Relaxed crystal structures

YTiSb (I4/mmm), relaxed in PBE:
{"group": "I4/mmm", "cell": {"a": 4.185, "c": 16.082}, "sites": [["Y", "4e", 0, 0, 0.1751], ["Ti", "4c", 0, 0.5, 0], ["Sb", "4e", 0, 0, 0.3748]]}

Ti2Sn (I4/mmm), relaxed in PBE:
{"group": "I4/mmm", "cell": {"a": 3.926, "c": 15.039}, "sites": [["Ti", "4e", 0, 0, 0.1711], ["Ti", "4c", 0, 0.5, 0], ["Sn", "4e", 0, 0, 0.3588]]}

ZrTiGe (I4/mmm), relaxed in PBE:
{"group": "I4/mmm", "cell": {"a": 3.819, "c": 14.99}, "sites": [["Zr", "4e", 0, 0, 0.1787], ["Ti", "4c", 0, 0.5, 0], ["Ge", "4e", 0, 0, 0.369]]}

ScTiPb (I4/mmm), relaxed in PBE:
{"group": "I4/mmm", "cell": {"a": 4.189, "c": 15.481}, "sites": [["Sc", "4e", 0, 0, 0.1665], ["Ti", "4c", 0, 0.5, 0], ["Pb", "4e", 0, 0, 0.3627]]}
